Relaxed crystal structures

TaNbN2 (P-6), relaxed in r2SCAN:
{"group": "P-6", "cell": {"a": 5.213, "c": 5.81}, "sites": [["Nb", "2g", 0, 0, 0.2519], ["Nb", "1c", "1/3", "2/3", 0], ["Ta", "1d", "1/3", "2/3", 0.5], ["Ta", "1e", "2/3", "1/3", 0], ["Ta", "1f", "2/3", "1/3", 0.5], ["N", "6l", 0.3948, 0.0018, 0.2516]]}

TaNbN2 (Pm), relaxed in r2SCAN:
{"group": "Pm", "cell": {"a": 5.215, "b": 2.913, "c": 9.03, "beta": 90.01}, "sites": [["Ta", "1a", 0, 0, 0], ["Ta", "1a", 0.4987, 0, 0.4998], ["Ta", "1b", -0.0018, 0.5, 0.3331], ["Nb", "1b", 0.0006, 0.5, 0.6662], ["Nb", "1b", 0.5005, 0.5, 0.8333], ["Nb", "1b", 0.4981, 0.5, 0.1668], ["N", "1a", 0.3887, 0, -0.0001], ["N", "1a", 0.806, 0, 0.1959], ["N", "1a", 0.8062, 0, 0.8054], ["N", "1a", 0.8887, 0, 0.4979], ["N", "1a", 0.3002, 0, 0.3059], ["N", "1a", 0.306, 0, 0.6943]]}
